Relaxed structures from a DFT study of In on Al's site near the interface of amorphous Al2O3 on amorphous InGaZnO4

They can include metastable forms and reference structures, such as a clean host or a free molecule. Learned potentials proposed many of the starting structures, and made any amorphous part.

A periodic cell (Al52Ga20In20O158Zn20), relaxed in r2SCAN:
270
Lattice="11 0 0 0 11 0 0 0 25.6374" pbc="T T T"
O 7.57 9.471 0.224
O 0.281 9.9 0.219
Ga 8.304 3.736 0.299
In 2.571 3.952 0.483
Zn 6.934 0.243 0.676
Zn 3.541 0.548 0.679
O 5.716 7.18 0.674
In 9.412 9.086 1.05
Ga 5.693 5.292 1.073
O 8.965 5.317 1.083
In 3.583 7.513 1.079
O 1.392 7.707 1.129
O 5.824 3.217 1.167
In 10.943 6.132 1.156
O 3.838 5.384 1.313
O 3.072 2.208 1.643
O 9.082 2.659 1.608
Zn 10.993 2.886 1.622
O 3.342 9.816 1.593
O 0.393 0.957 1.723
Zn 1.463 9.641 1.825
O 0.922 4.476 2.178
O 5.828 0.289 2.357
O 9.648 7.535 2.532
O 8.795 10.589 2.475
Ga 5.801 2.121 2.574
O 6.401 5.553 2.861
Zn 8.448 5.808 2.939
Ga 10.368 0.304 3.089
O 4.303 7.709 3.09
Ga 2.851 2.039 3.442
Zn 8.863 2.886 3.508
O 0.408 9.733 3.49
In 4.268 9.893 3.487
O 1.069 6.729 3.716
O 7.163 2.104 3.825
O 4.605 2.695 3.896
Zn 5 4.705 3.974
Ga 1.344 4.888 3.968
Ga 10.741 7.985 3.963
In 7.379 10.931 4.139
O 2.905 0.378 4.17
O 9.364 4.563 4.255
Zn 2.888 7.134 4.289
In 6.039 7.337 4.287
O 1.634 3.027 4.351
O 10.108 1.473 4.49
O 6.02 9.406 4.475
O 3.218 5.201 4.562
O 7.932 6.919 5.001
Zn 1.589 10.204 5.046
O 2.961 8.86 5.124
Ga 5.753 2.453 5.503
O 6.193 4.266 5.537
O 8.763 10.088 5.498
Zn 0.138 2.96 5.641
O 10.656 8.149 5.76
O 0.866 4.933 5.913
O 6.638 0.934 5.965
In 8.304 5.022 5.964
O 5.055 6.857 6.121
In 2.817 4.088 6.387
In 9.764 0.562 6.51
O 4.183 2.38 6.593
In 8.669 8.258 6.585
Zn 0.316 6.58 6.736
O 0.814 10.774 6.738
In 3.906 8.363 6.922
O 9.756 2.651 7.038
Zn 2.78 0.972 7.08
O 1.53 2.534 7.14
O 4.149 10.475 7.299
Zn 5.668 5.427 7.364
O 9.424 6.345 7.385
O 1.75 7.743 7.62
In 6.393 10.886 7.703
O 7.47 4.468 7.799
O 7.051 8.858 7.791
Ga 0.822 9.348 7.933
O 4.011 4.554 8.047
O 8.471 0.459 8.209
In 8.119 2.605 8.545
Ga 4.443 2.76 8.551
O 6.112 1.956 8.667
In 0.271 3.055 8.738
O 10.141 9.118 8.689
Zn 8.546 5.588 9.03
O 4.222 8.4 9.014
O 3.329 1.253 9.143
O 5.978 6.14 9.245
Ga 3.907 10.304 9.213
O 1.994 9.829 9.361
O 10.969 1.177 9.601
O 9.509 3.882 9.637
Zn 2.334 7.706 9.577
In 6.332 8.192 9.64
O 5.707 10.513 9.784
O 1.678 3.892 9.999
In 9.378 0.002 10.096
Zn 1.662 0.548 10.158
Ga 10.027 7.971 10.19
Ga 4.751 5.319 10.32
O 8.39 7.101 10.258
O 4.572 3.45 10.394
O 0.58 7.06 10.423
Zn 6.139 1.351 10.6
O 8.11 1.628 10.631
O 3.261 6.458 10.739
Ga 2.902 3.003 11.138
O 9.863 9.425 11.402
In 1.358 5.435 11.489
O 2.182 1.439 11.745
In 9.301 3.052 11.673
O 5.983 8.474 11.723
O 3.467 9.389 11.88
O 5.445 5.927 12.018
Zn 7.484 6.389 12.006
Ga 4.335 7.574 11.968
O 5.326 1.205 12.322
O 10.866 4.261 12.354
O 8.047 4.569 12.384
Zn 5.238 10.243 12.418
O 2.804 4.24 12.476
O 10.148 1.297 12.748
Ga 0.977 1.27 13.109
Ga 9.895 8.882 13.186
O 8.377 7.738 13.253
Ga 2.33 9.055 13.32
Zn 4.248 5.004 13.369
O 3.315 7.329 13.492
O 0.579 8.099 13.557
Ga 5.915 2.144 13.759
O 7.757 2.274 13.893
O 1.442 10.673 13.876
O 5.832 3.992 14.129
Al 0.121 4.085 14.082
Al 7.861 4.11 14.071
O 6.346 10.107 14.139
Ga 7.105 8.454 14.343
O 0.996 2.587 14.353
O 1.157 5.448 14.415
O 9.483 9.906 14.653
In 9.276 1.064 14.774
O 9.527 3.902 14.862
Al 0.688 7.029 15.007
O 7.516 5.578 15.063
O 3.172 9.257 15.068
O 5.695 7.494 15.235
O 4.034 5.672 15.294
Al 3.736 7.524 15.32
O 5.299 1.464 15.398
Al 5.776 5.405 15.556
Al 1.948 10.407 15.612
Al 6.175 10.938 15.705
O 3.007 3.377 15.851
O 10.141 7.248 15.858
Al 2.354 5.061 15.97
Al 1.361 2.472 16.141
O 2.082 7.013 16.084
O 7.827 0.284 16.245
O 7.966 8.291 16.175
Al 9.773 9.02 16.249
O 2.235 0.956 16.292
Al 8.528 6.466 16.255
O 0.498 9.624 16.337
O 10.483 1.815 16.393
Al 4.518 2.744 16.455
O 0.624 4.152 16.518
Al 9.813 3.515 16.722
O 5.688 4.079 16.805
O 5.508 9.752 16.8
Al 6.269 8.064 16.992
O 8.016 2.786 17.233
O 8.939 5.06 17.263
O 4.179 7.677 17.344
O 6.817 6.325 17.383
Al 7.238 4.319 17.648
O 2.716 10.132 17.709
Al 7.883 1.138 17.793
O 2.579 5.177 17.792
O 4.266 1.881 17.949
Al 4.202 9.349 17.891
Al 0.988 9.552 18.047
O 1.503 2.443 18.126
Al 2.622 1 18.166
Al 2.729 6.872 18.166
Al 1.139 4.27 18.446
O 10.07 9.058 18.357
O 10.24 3.398 18.58
O 1.348 7.937 18.573
O 6.468 0.502 18.659
O 6.719 8.45 18.717
O 9.303 0.775 18.773
Al 10.872 1.743 18.782
O 0.808 0.108 18.878
O 0.103 5.686 18.85
Al 9.454 4.972 19.212
Al 7.217 6.751 19.183
Al 10.699 7.364 19.23
O 8.951 6.801 19.313
O 7.446 4.699 19.371
Al 5.101 1.476 19.492
Al 9.474 10.238 19.619
O 4.551 9.345 19.654
Al 6.379 9.931 19.8
O 3.321 0.837 19.908
O 3.437 6.746 19.852
O 1.861 4.195 20.248
O 5.934 6.36 20.354
O 0.435 1.831 20.531
O 5.963 2.771 20.46
O 7.997 10.116 20.502
Al 4.815 7.728 20.707
Al 0.97 0.114 20.752
Al 6.13 4.595 20.788
O 5.567 0.325 20.899
Al 2.925 5.445 20.928
O 2.08 9.701 20.865
O 9.751 4.689 20.952
O 0.08 7.447 20.965
Al 3.757 10.435 20.976
O 10.441 10.262 21.061
Al 1.314 3.002 21.431
O 6.188 8.745 21.456
O 4.344 4.557 21.597
Al 1.658 8.111 21.743
Al 6.579 1.638 21.825
Al 0.047 5.753 21.79
O 3.616 8.183 22.001
O 1.824 6.237 22.076
Al 7.576 9.583 22.138
O 8.247 2.314 22.245
O 7.17 4.831 22.305
Al 8.848 4.162 22.385
O 2.68 2.417 22.478
O 0.993 0.358 22.566
O 0.463 3.966 22.615
O 3.86 10.899 22.778
Al 4.117 3.364 22.896
Al 10.591 10.168 22.87
O 6.983 0.077 23.016
O 9.042 9.045 23.001
O 5.592 2.393 23.124
O 9.802 5.915 23.1
Al 2.456 0.827 23.306
O 0.739 8.765 23.263
O 5.016 6.395 23.646
Al 4.148 7.87 23.629
Al 6.577 5.735 23.715
Al 9.284 7.432 23.771
Al 5.345 10.8 23.754
Al 8.692 1.693 23.864
O 9.981 0.501 24.183
O 9.309 3.521 24.185
O 7.582 7.138 24.199
O 5.363 9.092 24.248
Al 0.097 3.934 24.304
O 4.042 3.468 24.67
O 2.834 8.036 24.765
O 2.144 0.543 24.974
Al 5.701 2.639 25.012
Al 1.046 8.365 25.007
O 6.696 4.585 25.1
O 5.193 0.797 25.232
O 7.496 1.942 25.179
O 0.991 5.144 25.202
O 10.256 7.648 25.245
Al 6.565 8.202 25.204
O 0.565 2.572 25.328
Al 0.428 0.736 25.485

A periodic cell (Al103Ga40In41O316Zn40), relaxed in HSE06:
540
Lattice="11 11 0 -11 11 0 0 0 25.6374" pbc="T T T"
O 7.573 9.449 0.243
O -3.416 9.467 0.207
O 0.261 9.89 0.193
O 0.259 20.901 0.246
Ga -2.704 3.741 0.318
Ga -2.698 14.729 0.275
In 2.586 3.959 0.485
In 2.583 14.948 0.483
O 5.692 7.182 0.627
Zn -4.084 11.233 0.637
Zn 6.87 11.2 0.649
O -5.287 7.193 0.655
Zn -7.444 11.549 0.676
Zn 3.535 11.54 0.665
In -1.586 9.066 1.032
O -2.013 16.306 1.036
O -2.015 5.318 1.079
In -0.046 6.13 1.123
In -7.415 7.515 1.062
In 3.581 7.525 1.062
O 1.393 7.703 1.089
Ga -5.312 16.308 1.06
Ga 5.689 16.301 1.073
In -0.044 17.115 1.141
O 1.392 18.695 1.118
In -1.6 20.072 1.086
O -5.166 14.232 1.153
O 5.843 14.202 1.182
O 3.836 5.401 1.293
O 3.837 16.394 1.271
O -1.933 2.676 1.633
Zn -0.021 2.892 1.627
O -7.657 9.813 1.588
O 3.34 9.786 1.561
O -7.938 13.217 1.629
O 3.05 13.207 1.627
O -1.925 13.673 1.6
Zn -0.012 13.861 1.591
O 0.373 0.958 1.745
O 0.381 11.932 1.695
Zn -9.533 9.633 1.826
Zn 1.46 9.642 1.79
O 0.913 4.488 2.178
O 0.919 15.447 2.167
O -5.182 11.297 2.306
O 5.748 11.282 2.278
O -1.309 7.528 2.504
O -2.184 10.555 2.466
Ga -5.183 13.117 2.548
O -1.35 18.5 2.523
O 8.817 10.52 2.581
Ga 5.82 13.079 2.575
O -4.598 16.585 2.846
O -4.613 5.549 2.855
Zn -2.538 5.786 2.935
Zn -2.561 16.77 2.881
O -6.7 7.698 3.058
O 4.345 7.72 3.08
Ga -0.622 11.284 3.074
Ga 10.388 11.286 3.129
In 4.322 9.898 3.427
Ga -8.139 13.026 3.427
Ga 2.875 13.018 3.429
Zn -2.151 2.812 3.547
O 0.437 9.73 3.474
In -6.733 9.876 3.47
Zn -2.138 13.87 3.508
O 0.418 20.699 3.488
O 1.126 6.74 3.717
O 1.083 17.692 3.671
O 7.156 12.992 3.849
O -3.828 13.065 3.797
Ga -0.212 7.98 3.927
O -6.386 13.681 3.861
O 4.628 13.657 3.894
Ga 1.37 15.856 3.943
Ga -0.245 18.938 3.944
Ga 1.372 4.892 3.957
Zn -5.979 15.698 3.966
Zn 5.023 15.658 3.994
In -3.616 10.913 4.097
O 2.935 11.342 4.106
O -8.093 11.356 4.134
In -4.969 7.325 4.246
O -1.715 15.573 4.243
Zn 2.892 18.103 4.246
O 1.653 3.02 4.338
O -1.687 4.516 4.258
Zn 2.944 7.136 4.303
In 6.058 7.368 4.321
In 7.475 10.905 4.291
O -4.959 9.381 4.376
O 6.065 9.432 4.423
O 1.667 13.996 4.356
O -0.897 1.431 4.538
O -0.87 12.467 4.462
O 3.23 16.171 4.547
O 3.236 5.189 4.556
O -3.078 6.899 4.948
Zn -9.398 10.168 5.027
Zn 1.646 10.175 5.017
O -8.026 8.824 5.096
O 3.031 8.858 5.148
O -3.098 17.963 5.107
O -2.229 10.089 5.457
Ga -5.274 13.421 5.476
Ga 5.746 13.391 5.531
O -4.814 15.223 5.515
O 6.2 15.201 5.543
Zn 0.128 2.91 5.625
O -0.342 8.141 5.721
O 8.786 10.107 5.715
Zn 0.145 13.959 5.658
O -0.343 19.09 5.726
O 0.865 4.913 5.878
In -2.724 5.024 5.941
O -4.435 11.871 5.895
O 0.867 15.902 5.855
In -2.748 16.04 5.953
O -5.921 6.833 6.079
O 5.064 6.866 6.141
O 6.683 11.932 6.077
In 2.804 4.043 6.343
In 2.797 15.036 6.35
In -2.332 8.244 6.504
In -1.213 11.55 6.462
O -6.839 13.337 6.557
O 4.154 13.329 6.575
Zn 0.326 6.574 6.694
O -10.133 10.73 6.744
O 0.849 10.756 6.709
Zn 0.304 17.528 6.71
In -2.268 19.238 6.706
In 9.817 11.518 6.751
In -7.114 8.289 6.892
In 3.95 8.376 6.955
O -1.255 13.613 7.022
O 1.519 2.524 7.13
O -1.231 2.601 7.092
Zn -8.228 11.935 7.063
Zn 2.758 11.946 7.111
O 1.504 13.544 7.176
O -1.581 6.347 7.317
O -6.866 10.403 7.251
Zn -5.351 5.392 7.351
O 4.23 10.453 7.352
Zn -5.364 16.415 7.392
O -1.563 17.262 7.382
O 1.776 7.737 7.605
In -4.626 10.835 7.629
O 1.783 18.66 7.583
O -3.927 8.824 7.733
O -3.506 4.468 7.784
In 6.462 10.89 7.835
O -3.567 15.457 7.784
O 7.073 8.867 7.907
Ga 0.849 9.335 7.913
Ga 0.861 20.267 7.89
O 3.985 4.502 7.992
O 3.986 15.515 7.987
O -2.555 11.436 8.106
O 8.49 11.484 8.453
In -2.906 13.574 8.494
Ga -6.562 13.73 8.514
Ga 4.396 13.744 8.535
O -0.841 19.914 8.476
O -4.899 12.916 8.62
In 8.112 13.631 8.565
In 0.293 3.038 8.738
O -0.822 9.102 8.679
O 6.09 12.978 8.684
In 0.234 14.037 8.782
Zn -2.417 5.61 8.977
O -6.797 8.331 8.965
Zn -2.42 16.514 9.023
O 4.258 8.396 9.066
Ga -7.106 10.222 9.146
O -7.66 12.198 9.098
O 3.313 12.23 9.112
O -5.062 6.098 9.227
Ga 3.924 10.297 9.238
O 5.929 6.121 9.294
O -9.014 9.757 9.346
O 2.014 9.817 9.341
O -0.005 1.116 9.494
O -1.442 3.919 9.62
Zn 2.334 7.697 9.57
In -4.697 8.147 9.554
O -0.054 12.131 9.562
O -1.562 14.793 9.638
Zn 2.26 18.573 9.553
In 6.333 8.141 9.704
O -5.3 10.434 9.679
In -1.639 10.915 9.936
O 1.656 3.871 10.033
O 5.664 10.539 9.959
O 1.629 14.935 10.001
Zn -9.313 11.514 10.1
Zn 1.649 11.548 10.121
Ga -1.019 18.987 10.078
O -2.608 7.093 10.216
Ga -0.963 7.949 10.19
O -2.648 18.074 10.236
Ga 4.701 16.314 10.318
Ga 4.754 5.287 10.402
O 0.582 7.019 10.392
O -6.438 14.428 10.354
O 4.493 14.448 10.373
O 0.466 17.983 10.423
In 9.398 11.331 10.491
Zn -4.874 12.224 10.527
O -2.912 12.486 10.566
Zn 6.067 12.531 10.626
O 8.032 12.893 10.722
O 3.223 17.434 10.737
O 3.266 6.461 10.762
Ga 2.912 2.986 11.129
Ga 2.824 14.05 11.166
O -1.259 9.424 11.328
O -1.232 20.451 11.283
In 1.401 5.433 11.501
O -5.033 8.398 11.636
In 1.126 16.341 11.597
In -1.704 3.299 11.675
O -8.831 12.425 11.701
O 2.17 12.43 11.71
In -1.808 13.797 11.728
Ga -6.715 7.544 11.921
O 5.94 8.487 11.939
O -7.523 9.373 11.904
O 3.453 9.382 11.854
O -5.596 5.899 12.004
Zn -3.587 6.529 11.991
Ga 4.267 7.54 12.023
Zn -3.4 17.248 11.984
O 5.461 5.942 12.061
Zn 5.085 10.425 12.301
O -5.657 12.068 12.26
O 5.279 12.365 12.348
O -0.064 14.648 12.269
O 2.9 4.252 12.432
O -0.109 4.362 12.433
O -2.938 4.741 12.449
Zn -5.728 10.137 12.427
O -2.886 15.475 12.393
O -0.843 1.307 12.537
O 2.751 15.258 12.516
O -0.877 12.029 12.837
Ga 0.978 1.264 13.07
Ga -1.2 9.054 13.143
Ga 0.944 12.271 13.059
Ga -1.16 19.886 13.053
O -2.67 18.752 13.187
O -2.663 7.837 13.279
O 0.522 8.281 13.289
Ga -8.669 9.096 13.326
Ga 2.323 9.132 13.303
Zn 4.371 4.858 13.437
Zn 4.223 16.028 13.368
O 0.573 19.255 13.425
O 3.25 7.383 13.54
O 3.328 18.314 13.481
Ga 6.732 8.471 13.743
Ga -5.057 12.963 13.707
O 0.536 16.604 13.654
O -3.21 13.136 13.798
Ga 5.953 13.227 13.783
O -9.525 10.724 13.909
O 1.543 10.739 13.902
O 7.802 13.363 13.888
O 6.296 10.223 14.021
O -5.126 14.774 14.009
Al -3.113 4.215 14.109
Al -3.247 15.01 14.056
Al 0.05 14.97 14.052
Al 0.172 4.117 14.159
O -4.697 10.065 14.202
O 5.867 15.06 14.165
O 0.95 2.556 14.331
O 1.363 5.365 14.418
O 1.005 13.513 14.361
Ga -3.91 8.432 14.453
O 9.495 9.993 14.471
O -1.522 9.903 14.747
In 9.266 12.108 14.742
Al 0.62 17.967 14.674
In -1.701 12.059 14.833
O -1.56 14.759 14.847
O -1.454 3.987 14.884
In 0.657 7.181 15.007
O -3.529 16.551 15.009
O -3.484 5.643 15.135
O -7.957 9.177 15.123
O 3.174 9.264 15.091
O 5.755 7.625 15.166
O 4.161 5.697 15.287
Al -7.35 7.458 15.293
O -5.361 7.475 15.301
Al 3.793 7.562 15.341
O 4.04 16.634 15.346
O -5.686 12.416 15.401
O 5.347 12.502 15.4
Al -5.22 5.413 15.586
Al 1.982 10.436 15.629
Al 6.208 10.954 15.626
O -0.857 18.259 15.575
Al -9.122 10.393 15.666
O 3.037 3.365 15.82
Al -4.84 10.901 15.768
Al -5.156 16.636 15.798
O 1.96 17.766 15.756
O 3.054 14.368 15.896
Al 2.456 5.055 15.973
Al -1.247 20.008 15.952
Al 1.355 2.474 16.128
O -1 7.303 16.135
Al 1.4 13.504 16.111
O 0.659 15.251 16.12
Al 2.425 16.027 16.109
Al -2.42 17.504 16.082
O 2.251 6.958 16.209
O 7.847 11.291 16.198
O -0.551 1.833 16.337
O 8.13 8.289 16.308
O -3.137 8.351 16.251
O 0.536 9.577 16.318
O -3.181 11.286 16.284
O -8.795 11.958 16.299
O 2.236 11.974 16.34
Al -2.568 6.499 16.418
Al -1.289 9.071 16.37
Al -6.44 13.742 16.419
O 0.37 20.665 16.391
O 0.62 4.146 16.495
O -0.465 12.855 16.494
Al 4.564 13.729 16.485
Al -1.195 3.517 16.729
Al -1.166 14.573 16.669
O 5.556 9.808 16.763
O -5.26 15.079 16.772
O 5.697 15.085 16.843
Al 6.436 8.21 16.921
O -5.57 9.736 16.856
Al -4.803 8.064 17.043
O -2.924 13.8 17.238
O -2.058 16.131 17.182
O -2.107 5.027 17.31
O 4.246 7.697 17.329
O 8.007 13.757 17.257
O -4.27 17.37 17.304
O -4.215 6.341 17.444
O -6.963 7.647 17.372
Al -3.712 15.313 17.609
Al -3.767 4.269 17.703
O -8.366 10.133 17.693
O 2.761 10.133 17.71
O 2.613 5.139 17.813
Al 7.903 12.099 17.78
Al -3.125 12.165 17.809
Al -6.901 9.327 17.91
Al 4.264 9.357 17.864
O -6.741 12.896 17.924
O 2.513 16.201 17.877
Al 1.038 9.566 18.035
O 4.285 12.879 17.975
O 1.486 2.453 18.12
Al 2.749 6.876 18.108
O 1.534 13.558 18.084
Al 0.9 20.55 18.11
Al -8.401 12.009 18.159
Al 2.624 12.028 18.174
O -0.943 9.135 18.339
Al 1.146 4.273 18.436
Al 2.744 17.854 18.363
O 1.336 7.938 18.547
O -0.685 14.501 18.507
O -0.76 3.396 18.579
Al -0.123 12.779 18.636
O 1.379 18.923 18.565
O 6.739 8.485 18.698
O -4.54 11.524 18.654
O 6.49 11.501 18.675
Al 1.146 15.289 18.653
O -0.816 20.051 18.655
Al -0.122 1.754 18.825
O 0.101 5.685 18.833
O -4.348 8.435 18.768
O 0.847 11.166 18.8
O -1.694 11.828 18.774
O 9.319 11.766 18.776
O -10.178 11.143 18.925
O 0.113 16.724 18.919
Al -3.795 17.777 19.129
Al -1.542 4.977 19.202
Al -3.798 6.748 19.227
Al -0.297 7.367 19.195
Al -1.552 16.028 19.221
O -2.054 6.82 19.26
O -3.541 15.726 19.316
O -2.064 17.806 19.332
Al -0.308 18.408 19.307
O -3.574 4.711 19.41
Al -5.915 12.494 19.471
Al 5.118 12.47 19.51
O 4.567 9.362 19.638
Al -1.539 10.29 19.608
O -6.495 9.346 19.668
Al 9.483 10.275 19.708
O 3.433 6.77 19.823
Al 6.389 9.938 19.815
Al -4.653 9.951 19.802
O -7.67 11.845 19.886
O 3.307 11.855 19.92
O 3.469 17.712 19.969
O 1.848 4.212 20.252
O 5.929 6.37 20.3
O 1.884 15.219 20.35
O -5.05 6.373 20.431
O 0.453 12.88 20.437
O -5.039 13.796 20.43
O -3.016 10.131 20.475
O 7.988 10.151 20.539
O 5.966 13.773 20.483
O 0.435 1.861 20.561
Al 4.816 7.74 20.675
Al 0.979 11.163 20.69
Al -6.162 7.753 20.765
O 2.058 9.72 20.818
Al -10.047 11.144 20.801
Al -4.877 15.618 20.761
Al 6.141 15.593 20.836
O -1.256 4.711 20.941
Al 2.92 5.47 20.895
O 0.067 7.465 20.933
O -8.945 9.724 20.901
O 5.56 11.329 20.906
O -5.439 11.351 20.889
O -0.551 10.31 21.02
Al 3.745 10.427 20.958
Al -7.267 10.456 20.977
O -1.245 15.688 20.952
O 0.103 18.441 21.028
Al 2.947 16.451 21.079
O -0.588 21.351 21.157
Al 1.314 3.034 21.447
O 6.197 8.742 21.437
O -4.823 8.799 21.471
Al 1.301 13.969 21.467
O 4.336 4.577 21.571
Al 1.648 8.133 21.704
O 4.367 15.546 21.666
Al 0.041 5.775 21.767
Al 6.599 12.633 21.835
Al -4.431 12.674 21.8
Al 0.053 16.748 21.824
Al 1.65 19.139 21.808
O 1.815 6.265 22.041
O -7.392 8.219 22.028
O 3.613 8.22 21.965
Al -3.418 9.622 22.122
Al 7.573 9.579 22.153
O -2.762 13.334 22.222
O 1.823 17.254 22.171
O -3.82 4.829 22.34
O 8.258 13.326 22.26
O -3.836 15.849 22.278
Al -2.13 4.189 22.398
Al -2.161 15.176 22.38
O 0.987 11.419 22.504
O 2.68 13.419 22.503
O -8.324 13.452 22.494
O 0.439 3.988 22.618
O -10.001 11.397 22.607
O 0.448 14.957 22.622
Al -0.401 10.199 22.827
O -7.143 10.936 22.77
O 3.843 10.893 22.757
Al 4.134 14.325 22.924
Al -6.881 14.398 22.886
Al -0.416 21.209 22.931
O 9.035 9.05 23.026
O -1.951 9.064 22.958
O -4.006 11.111 23
O 6.98 11.077 23.011
O -1.21 5.939 23.068
O -5.411 13.42 23.103
O 5.602 13.364 23.137
O -1.211 16.912 23.107
O 0.748 8.806 23.229
Al 2.446 11.815 23.292
Al -8.538 11.862 23.331
O 0.733 19.803 23.301
O -5.963 6.448 23.634
O 5.02 6.421 23.589
Al -6.849 7.911 23.649
Al 4.147 7.893 23.596
Al -4.42 5.75 23.732
Al -1.718 7.455 23.741
Al -5.65 10.834 23.725
Al 5.336 10.816 23.717
Al -4.43 16.747 23.694
Al -2.325 12.69 23.833
Al -1.716 18.435 23.781
Al 8.701 12.721 23.88
O -1.024 11.504 24.134
O -1.687 3.539 24.2
O -3.412 7.158 24.186
O -5.632 9.132 24.248
O 5.372 9.107 24.218
O 9.974 11.517 24.213
O -1.702 14.517 24.166
O -3.422 18.14 24.187
Al 0.104 3.919 24.311
Al 0.083 14.912 24.307
O 2.835 8.039 24.735
O -6.953 14.491 24.659
O 4.06 14.455 24.686
O 2.832 19.058 24.773
Al 1.047 8.375 24.974
O -8.859 11.544 24.992
O 2.127 11.517 24.951
Al 5.709 13.622 25.03
Al -5.296 13.665 24.995
Al 1.035 19.379 25.029
O -4.306 4.61 25.125
O -4.313 15.594 25.078
O 1.007 5.119 25.201
O -0.735 7.65 25.206
Al -4.437 8.214 25.187
Al 6.561 8.206 25.181
O -5.809 11.823 25.201
O 5.179 11.79 25.203
O 7.496 12.95 25.182
O -3.505 12.951 25.156
O 0.994 16.102 25.208
O 0.553 2.564 25.338
O 0.541 13.541 25.304
O -0.745 18.65 25.254
Al 0.427 0.738 25.512
Al 0.414 11.72 25.462
